Relaxed structures from a DFT study of a Ti vacancy in a stack of orthorhombic Hf0.5Zr0.5O2 between TiN(111) electrodes

They can include metastable forms and reference structures, such as a clean host or a free molecule. Learned potentials proposed many of the starting structures, and made any amorphous part.

A periodic cell (Hf36N60O144Ti79Zr36, net moment 1 μB), relaxed in r2SCAN:
355
Lattice="15.1531 0 0 0 10.5307 0 -2.4378 1.1262 24.9902" pbc="T T T"
Ti 1.099 2.743 0.031
Ti 4.084 2.841 0.017
Ti 10.15 2.764 0.01
Ti 1.093 8.013 0.039
Ti 4.097 8.109 0.005
Ti 2.667 0.163 0.073
Ti 2.668 5.42 0.067
N 7.176 1.078 1.045
N 10.213 6.29 0.986
N 1.116 1.015 1.131
N 10.243 1.018 1.077
N 13.253 1.045 1.082
N 4.15 1.07 1.115
N 11.721 3.647 1.057
N 2.595 3.666 1.134
N 5.647 3.715 1.072
N 8.686 3.686 1.056
N 14.735 3.664 1.087
N 1.115 6.284 1.131
N 4.14 6.334 1.117
N 7.17 6.339 1.059
N 13.235 6.291 1.056
N 2.601 8.93 1.137
N 8.682 8.932 1.055
N 11.738 8.909 1.081
N 14.757 8.939 1.104
N 5.65 8.974 1.092
Ti 10.217 4.57 2.234
Ti 5.652 7.208 2.25
Ti 8.691 7.19 2.232
Ti 2.624 1.942 2.331
Ti 5.651 1.94 2.255
Ti 8.676 1.922 2.257
Ti 11.735 1.915 2.267
Ti 14.743 1.91 2.291
Ti 1.112 4.547 2.315
Ti 7.179 4.544 2.258
Ti 13.228 4.529 2.271
Ti 4.139 4.565 2.318
Ti 2.625 7.197 2.333
Ti 11.728 7.184 2.272
Ti 14.737 7.181 2.313
Ti 1.106 9.822 2.316
Ti 4.15 9.828 2.313
Ti 7.175 9.822 2.263
Ti 10.198 9.819 2.282
Ti 13.253 9.783 2.293
N 5.659 0.188 3.51
N 8.699 0.171 3.496
N 11.729 0.173 3.514
N 14.748 0.168 3.547
N 4.136 2.8 3.548
N 7.175 2.802 3.492
N 10.212 2.801 3.501
N 13.233 2.8 3.527
N 5.653 5.445 3.509
N 8.693 5.425 3.484
N 11.721 5.433 3.499
N 14.747 5.425 3.543
N 10.22 8.048 3.502
N 4.138 8.059 3.546
N 7.178 8.068 3.491
N 13.218 8.05 3.547
N 2.624 0.162 3.558
N 1.11 2.796 3.555
N 2.626 5.426 3.564
N 1.104 8.062 3.562
Ti 7.195 1.024 4.708
Ti 10.206 1.055 4.749
Ti 5.647 3.652 4.744
Ti 8.71 3.681 4.719
Ti 7.185 6.308 4.706
Ti 10.151 6.289 4.679
Ti 13.28 6.275 4.702
Ti 8.709 8.93 4.706
Ti 11.711 9.012 4.689
Ti 1.12 1.035 4.802
Ti 4.137 1.039 4.778
Ti 13.218 1.039 4.782
Ti -0.403 3.666 4.763
Ti 2.632 3.698 4.829
Ti 11.711 3.69 4.776
Ti 1.146 6.303 4.816
Ti 4.132 6.293 4.801
Ti -0.422 8.924 4.792
Ti 5.661 8.939 4.751
Ti 2.635 8.953 4.815
N 5.699 1.929 5.931
N 8.71 1.912 5.924
N 10.186 4.517 5.931
N 7.185 4.555 5.868
N 5.661 7.195 5.933
N 8.68 7.173 5.912
N 10.196 9.82 5.924
N 7.175 9.853 5.895
N -0.423 1.945 5.974
N 2.643 1.892 5.999
N 11.718 1.946 5.952
N 4.162 4.532 5.994
N 1.108 4.558 6
N 13.232 4.577 5.952
N -0.442 7.213 5.971
N 2.634 7.152 6.003
N 1.105 9.82 5.98
N 4.164 9.804 5.95
N 13.202 9.834 5.956
Ti 7.227 2.844 7.013
Ti 5.736 5.41 7
Ti 8.667 5.391 7.046
Ti -0.418 5.473 7.026
Ti 7.178 8.109 6.989
Ti 5.633 10.73 7.028
Ti 8.677 10.674 7.036
Ti 10.22 2.736 7.126
Ti 1.096 2.818 7.116
Ti 4.211 2.783 7.133
Ti 13.25 2.829 7.085
Ti 1.066 8.081 7.121
Ti 4.183 8.083 7.125
Ti 10.144 8.1 7.121
Ti -0.427 10.725 7.068
Ti 11.674 10.695 7.067
Ti 2.658 5.362 7.208
Zr 11.623 5.548 7.167
Ti 13.191 8.255 7.226
Ti 2.687 10.618 7.159
O 5.803 9.006 8.136
O 5.849 3.653 8.197
O 7.134 6.346 8.158
N 11.636 9.022 8.236
O 1.217 1.119 8.322
O -0.496 8.956 8.298
O 8.7 3.6 8.447
O 1.048 6.372 8.379
O 4.229 0.945 8.484
O 9.887 0.955 8.51
O -0.593 3.598 8.451
O 9.903 6.303 8.546
O 8.671 8.846 8.458
Zr 2.677 2.276 9.526
Zr 2.552 7.559 9.594
Zr 0.7 10.02 9.589
Zr 8.075 1.847 9.733
Zr 0.625 4.789 9.681
Zr 10.369 9.684 9.695
Zr 4.985 4.45 9.846
Zr 10.38 4.481 9.761
Zr 8.083 7.095 9.779
Zr 4.807 9.648 9.801
Zr 13.149 1.726 9.897
O 6.644 0.593 10.614
O 11.709 0.579 10.729
O 6.652 3.177 10.739
O 11.732 3.156 10.694
O 6.631 5.843 10.703
O 6.565 8.441 10.717
O 11.675 5.701 10.843
O 1.412 3.307 10.947
O 11.621 8.582 10.918
O 1.754 0.751 11.002
O 1.811 6.012 11.015
O 1.165 8.543 11.035
O 9.157 0.523 11.142
O 4.022 2.938 11.099
O 9.201 3.148 11.116
O 9.138 5.793 11.1
O 9.14 8.382 11.145
O -0.835 10.756 11.101
O 3.896 8.16 11.259
O -1.104 2.798 11.417
O -0.614 5.41 11.364
O 4.383 5.427 11.639
O 4.337 10.717 11.582
Hf 5.511 1.798 12.008
Hf 7.734 4.483 12.011
Hf 12.891 4.477 12.023
Hf 5.48 7.095 12.04
Hf 10.708 7.111 12.01
Hf 7.711 9.738 11.963
Hf 10.588 1.836 12.053
Hf 12.864 9.652 12.13
Hf 0.489 1.822 12.222
Hf 2.695 4.488 12.191
O 13.767 7.898 12.192
Hf 2.648 9.698 12.155
Hf 0.383 7.03 12.29
O 6.872 0.667 13.236
O 11.881 0.649 13.282
O 6.452 3.296 13.266
O 11.509 3.288 13.277
O 6.871 5.937 13.271
O 11.949 5.92 13.328
O 6.447 8.564 13.263
O 11.431 8.559 13.407
O 1.438 3.192 13.46
O 1.779 5.816 13.503
O 1.394 8.483 13.511
O 1.779 11.102 13.486
O 9.528 1.372 13.806
O 8.85 3.998 13.754
O 9.534 6.619 13.772
O 8.808 9.289 13.771
O -0.586 1.332 13.929
O 4.53 1.411 13.904
O -1.278 4 13.92
O 3.777 3.959 13.929
O 4.514 6.679 13.949
O 3.764 9.236 13.921
O -0.469 6.582 14.205
O -1.376 9.416 14.174
Zr 7.846 2.241 14.57
Zr 12.889 2.231 14.617
Zr 5.457 4.874 14.579
Zr 10.535 4.875 14.582
Zr 7.873 7.506 14.556
Zr 12.946 7.527 14.582
Zr 5.444 10.123 14.567
Zr 10.504 10.096 14.609
Zr 2.842 2.173 14.729
Zr 2.801 7.458 14.734
Zr 0.391 4.783 14.794
Zr 0.41 10.098 14.79
O 6.87 0.844 15.847
O 6.498 3.494 15.846
O 6.484 8.754 15.848
O 11.889 0.846 15.883
O 11.521 3.478 15.87
O 6.886 6.111 15.855
O 11.92 6.113 15.878
O 11.515 8.739 15.918
O 1.783 0.862 16.018
O 1.455 3.464 16.041
O 1.812 6.111 16.039
O 1.427 8.744 16.054
O 8.886 8.085 16.342
O -1.231 2.793 16.429
O 8.879 2.819 16.354
O 4.477 5.42 16.393
O 9.522 5.441 16.371
O 4.449 10.701 16.368
O 9.5 10.708 16.399
O 3.847 2.813 16.451
O -1.255 8.034 16.527
O 3.832 8.083 16.453
O -0.556 5.381 16.604
O -0.574 10.711 16.573
Hf 5.522 1.899 17.1
Hf 10.533 1.903 17.129
Hf 7.851 4.532 17.119
Hf 5.516 7.165 17.09
Hf 10.56 7.176 17.112
Hf 7.833 9.79 17.12
Hf 2.818 4.543 17.227
Hf 12.866 4.526 17.164
Hf 2.812 9.802 17.227
Hf 12.881 9.78 17.159
Hf 0.429 1.907 17.276
Hf 0.426 7.15 17.272
O 6.514 3.246 18.397
O 11.507 3.286 18.429
O 6.854 5.891 18.421
O 11.882 5.918 18.438
O 6.496 8.514 18.415
O 11.503 8.545 18.449
O 6.848 11.155 18.431
O 11.876 11.179 18.444
O 1.779 5.827 18.546
O 1.774 11.104 18.526
O 1.451 3.209 18.596
O 1.448 8.468 18.595
O 4.464 1.356 18.796
O 4.46 6.628 18.785
O 9.499 1.398 18.891
O -1.277 3.997 18.946
O 3.843 3.959 18.934
O 8.843 4.006 18.927
O 9.497 6.643 18.865
O 3.835 9.234 18.936
O 8.837 9.275 18.901
O -1.278 9.283 18.962
O -0.588 1.38 19.051
O -0.583 6.637 19.063
Zr 7.847 2.231 19.722
Zr 12.869 2.254 19.714
Zr 5.473 4.878 19.651
Zr 10.495 4.902 19.682
Zr 7.856 7.479 19.688
Zr 12.873 7.528 19.712
Zr 5.46 10.148 19.672
Zr 10.489 10.154 19.689
Zr 2.889 2.165 19.768
Zr 0.389 4.821 19.788
Zr 2.895 7.427 19.769
Zr 0.394 10.089 19.783
O 1.718 0.952 21.045
O 6.431 3.544 20.993
O 11.414 3.539 21.052
O 4.219 5.76 21.113
O 6.781 6.148 21.088
O 1.725 6.215 21.063
O 11.894 6.17 21.06
O 6.425 8.787 21.061
O 11.441 8.815 21.059
O 4.201 11.023 21.128
O 6.752 11.425 21.088
O 11.913 11.438 21.084
O 1.41 3.592 21.24
O 1.4 8.854 21.239
O 8.919 8.19 21.339
O -1.269 2.967 21.422
O 3.864 3.071 21.442
O 9.413 5.614 21.377
O -1.26 8.229 21.425
O 3.858 8.324 21.445
O 9.429 10.901 21.362
O 8.845 2.916 21.471
O -0.698 5.512 21.51
O -0.684 10.781 21.51
Hf 7.899 9.803 22.106
Hf 0.293 1.947 22.163
Hf 5.343 1.989 22.2
Hf 7.881 4.61 22.153
Hf 2.856 4.735 22.226
Hf 0.285 7.195 22.176
Hf 5.357 7.22 22.202
Hf 12.823 9.884 22.25
Hf 2.837 9.966 22.213
Hf 10.489 2 22.251
Hf 12.8 4.631 22.261
Hf 10.477 7.256 22.258
O 12.205 3.036 23.624
O 4.608 5.682 23.61
O 11.069 5.657 23.59
O 12.224 8.306 23.626
O 10.973 10.944 23.622
O 4.739 11.059 23.64
O 6.347 3.042 23.657
O 1.634 5.747 23.666
O 1.631 11.024 23.654
O 0.207 3.043 23.849
O 7.764 10.987 23.762
O 0.213 8.316 23.853
Ti 10.785 3.939 24.905
Ti 4.73 4.007 24.911
Ti 9.316 6.499 24.912
Ti 6.187 6.57 24.923
Ti 12.345 6.559 24.948
Ti 10.836 9.201 24.925
Ti 4.68 9.275 24.916
Ti 9.337 1.208 24.977
Ti 3.214 1.293 24.974
Ti 6.305 1.27 24.985
Ti 12.319 1.299 24.959
Ti 3.22 6.588 24.958
Ti 7.794 9.203 24.982
